Relaxed structures: I41/amd YSi2(103) on P4/mmm CoPt(001)

1 cell of YSi2(103) on 5 of CoPt(001), with [010] along [110]; the film is strained by +0.5% and −4.4% in the plane and +2.7% along its normal. The learned potential PET-MAD placed the film on the substrate, for up to three pairs of terminations. DFT then relaxed up to 6 Å on each side of the interface, with the rest of the substrate held and the rest of the film rigid, and the same atoms of each slab alone.

The interface (20 Co, 20 Pt, 16 Si and 8 Y atoms), relaxed in r2SCAN+rVV10:
64
Lattice="2.6719 2.6719 0 -8.0157 5.3438 0 0 0 40.32" pbc="T T F"
Pt -1.336 1.336 7.319
Pt 1.336 1.336 7.319
Pt -4.008 4.008 7.319
Pt -1.336 4.008 7.319
Pt -4.008 6.68 7.319
Co 0 0 9.175
Co -2.672 2.672 9.175
Co 0 2.672 9.175
Co -5.344 5.344 9.175
Co -2.672 5.344 9.175
Pt -1.336 1.336 11.03
Pt 1.336 1.336 11.03
Pt -4.008 4.008 11.03
Pt -1.336 4.008 11.03
Pt -4.008 6.68 11.03
Co 0 0 12.886
Co -2.672 2.672 12.886
Co 0 2.672 12.886
Co -5.344 5.344 12.886
Co -2.672 5.344 12.886
Pt -1.336 1.336 14.741
Pt 1.336 1.336 14.741
Pt -4.008 4.008 14.741
Pt -1.336 4.008 14.741
Pt -4.008 6.68 14.741
Co 0 0 16.586
Co -2.666 2.666 16.587
Co -0.004 2.676 16.585
Co -5.342 5.341 16.588
Co -2.668 5.34 16.587
Pt -1.336 1.336 18.433
Pt -4.002 4.002 18.415
Pt -4.017 6.689 18.429
Pt 1.323 1.349 18.458
Pt -1.327 3.998 18.451
Co -5.34 5.337 20.209
Co -2.69 5.364 20.208
Co -0.025 0.027 20.272
Co -0.067 2.742 20.326
Co -2.527 2.527 20.372
Si 1.322 1.352 21.513
Si -3.929 3.929 21.451
Si -1.481 4.149 21.842
Y -3.915 6.588 22.511
Y -1.382 1.383 22.91
Si -6.473 6.476 23.865
Si -4.841 4.834 24.578
Si 0.228 2.446 25.251
Y -2.037 4.709 25.369
Si -1.855 1.857 26.082
Y -4.913 7.58 26.157
Si -4.678 4.686 26.884
Si -3.134 3.117 27.697
Y -0.207 2.87 28.41
Si -5.96 5.957 28.399
Si 2.664 2.675 29.238
Y -3.101 5.768 29.213
Si -2.85 2.843 29.973
Si -1.258 1.251 30.774
Si -4.082 4.078 31.584
Y -6.342 6.335 31.553
Y -1.162 3.827 32.207
Si -3.438 6.107 32.505
Si -0.988 0.98 33.042

The strained slab of I41/amd YSi2(103) alone (16 Si and 8 Y atoms), relaxed in r2SCAN+rVV10:
24
Lattice="2.6719 2.6719 0 -8.0157 5.3438 0 0 0 25.6" pbc="T T F"
Si 1.199 1.484 7.08
Si -1.687 4.36 7.56
Y -3.977 6.654 7.911
Si -3.733 3.733 8.435
Y -1.473 1.487 8.55
Si -6.517 6.533 9.326
Si -4.935 4.931 10.092
Si 0.22 2.456 10.825
Y -2.045 4.718 10.858
Si -1.863 1.868 11.664
Y -4.927 7.589 11.671
Si -4.681 4.686 12.4
Si -3.137 3.116 13.214
Y -0.21 2.869 13.926
Si -5.963 5.956 13.916
Y -3.104 5.768 14.73
Si 2.661 2.675 14.754
Si -2.854 2.842 15.49
Si -1.261 1.25 16.291
Si -4.085 4.078 17.101
Y -6.345 6.334 17.069
Y -1.165 3.827 17.723
Si -3.442 6.106 18.021
Si -0.992 0.979 18.559
